Relaxed surfaces of Ag2CdSnTe4 (I-4)

Miller indices refer to the conventional cell with roughly a = 6.5 Å, c = 12.7 Å. A slab's termination, or an adsorbate's site, needn't be the most stable one. Unless it was free, the lattice is the bulk crystal's, which may come from another functional.

A (101) slab (6 Ag, 3 Cd, 3 Sn and 12 Te atoms), relaxed in r2SCAN+rVV10 with the first 12 atoms held:
24
Lattice="6.4656 0 0 -3.2328 7.149 0 0 0 30.998" pbc="T T F"
Cd 0 1.382 11.525
Te -1.589 6.364 12.265
Ag 3.233 4.225 12.967
Te 4.826 2.064 13.714
Ag 0 7.069 14.408
Te 1.589 4.923 15.107
Sn 0 2.763 15.85
Te 1.639 0.626 16.548
Cd 3.233 5.607 17.292
Te 4.876 3.441 18.031
Ag 3.233 1.302 18.734
Te 1.594 6.289 19.48
Te -1.055 4.966 7.608
Ag 3.358 6.443 8.353
Ag 3.615 3.528 8.998
Te 4.704 0.862 9.329
Sn -0.005 5.742 10.069
Te 1.632 3.592 10.792
Ag -0.194 4.318 20.319
Te 1.448 2.08 20.699
Sn 3.219 7.016 21.653
Cd 3.631 2.564 22.33
Te -1.57 5.022 22.561
Te 4.897 0.585 23.743

A (101) slab (12 Ag, 6 Cd, 6 Sn and 24 Te atoms), relaxed in r2SCAN+rVV10 with the first 26 atoms held:
48
Lattice="7.846 0 0 -2.5179 11.7825 0 0 0 31.7003" pbc="T T F"
Cd 3.923 5.322 11.525
Cd -1.259 11.213 11.525
Te 1.272 4.717 12.265
Te 3.936 10.608 12.265
Ag 5.182 1.205 12.967
Ag 0 7.096 12.967
Te 2.556 0.643 13.714
Te 5.22 6.535 13.714
Ag 1.259 2.979 14.408
Ag 3.923 8.87 14.408
Te 6.495 2.415 15.107
Te 1.313 8.306 15.107
Sn 5.182 4.753 15.85
Sn 0 10.644 15.85
Te 2.559 4.14 16.548
Te 5.223 10.031 16.548
Cd 6.441 0.635 17.292
Cd 1.259 6.527 17.292
Te 3.79 0.03 18.031
Te 6.454 5.922 18.031
Ag 2.518 2.409 18.734
Ag 5.182 8.301 18.734
Te -0.108 1.848 19.48
Te 2.556 7.739 19.48
Ag 6.441 4.183 20.175
Ag 1.259 10.075 20.175
Te 2.451 10.709 7.728
Te 0.078 5.159 7.789
Ag 7.161 0.18 8.486
Ag 4.404 1.151 9.119
Ag -1.287 7.012 9.194
Te 3.854 6.954 9.251
Te 1.527 1.303 9.399
Sn 0.089 3.651 9.976
Sn 2.67 9.293 10.102
Te 0.002 8.811 10.812
Te 5.337 2.969 10.852
Te 3.801 3.686 20.818
Te -1.406 9.589 20.853
Sn 7.568 0.13 21.647
Sn 2.308 5.924 21.556
Te 2.364 11.542 22.304
Cd 5.998 7.362 22.38
Te -0.166 5.17 22.513
Cd 2.924 1.861 22.613
Ag 2.789 9.121 23.182
Te 3.688 6.757 23.851
Te 0.788 1.04 24.002

A (001) slab (4 Ag, 2 Cd, 2 Sn and 8 Te atoms), relaxed in r2SCAN+rVV10 with the first 6 atoms held:
16
Lattice="6.4656 0 0 0 6.4656 0 0 0 27.1527" pbc="T T F"
Te 4.826 1.589 11.978
Te 1.639 4.876 11.978
Ag 3.233 0 13.576
Cd 0 3.233 13.576
Te 1.644 1.594 15.174
Te 4.822 4.872 15.174
Te 1.804 1.337 8.742
Ag 0 3.233 8.746
Te 4.662 5.128 8.742
Ag 3.233 3.233 10.228
Sn 0 0 10.328
Sn 3.233 3.233 16.711
Ag 0 0 16.834
Cd 3.233 0 18.308
Te 5.038 1.922 18.47
Te 1.428 4.544 18.47

A (123) slab (10 Ag, 5 Cd, 5 Sn and 20 Te atoms), relaxed in r2SCAN+rVV10 with the first 14 atoms held:
40
Lattice="7.846 0 0 -2.664 14.2099 0 0 0 26.0246" pbc="T T F"
Sn 2.518 6.356 11.054
Te 5.144 1.665 11.358
Cd 6.441 4.149 11.652
Te -1.459 13.709 11.982
Ag 2.518 1.943 12.25
Te 2.477 11.531 12.54
Ag 3.777 13.946 12.848
Te -1.418 9.287 13.12
Sn -0.146 11.74 13.445
Te 2.48 7.049 13.749
Cd 3.777 9.534 14.043
Te 6.387 4.883 14.372
Ag -0.146 7.327 14.641
Te 2.477 2.706 14.931
Te 4.109 2.275 6.883
Te 0.156 0.533 7.812
Te 1.439 12.43 8.38
Ag 1.957 2.5 8.526
Ag 4.445 4.258 8.586
Sn 5.387 0.653 8.733
Te 5.224 10.301 8.919
Te 1.367 8.15 9.32
Cd -1.259 12.675 9.303
Ag 2.706 10.511 9.932
Te 5.181 6.24 10.196
Ag -1.028 8.721 10.458
Te 1.243 3.884 10.733
Ag 3.788 5.208 15.39
Te 6.495 0.42 15.545
Cd 3.775 0.525 15.863
Sn -0.157 2.928 15.899
Te -0.081 12.284 16.217
Ag 5.06 12.405 16.451
Te 3.876 10.022 16.813
Ag 1.217 9.999 16.996
Te -0.338 7.876 17.368
Te 3.98 5.575 18.107
Cd 1.255 5.723 18.085
Te -0.173 3.389 18.547
Sn 4.983 8.157 18.753
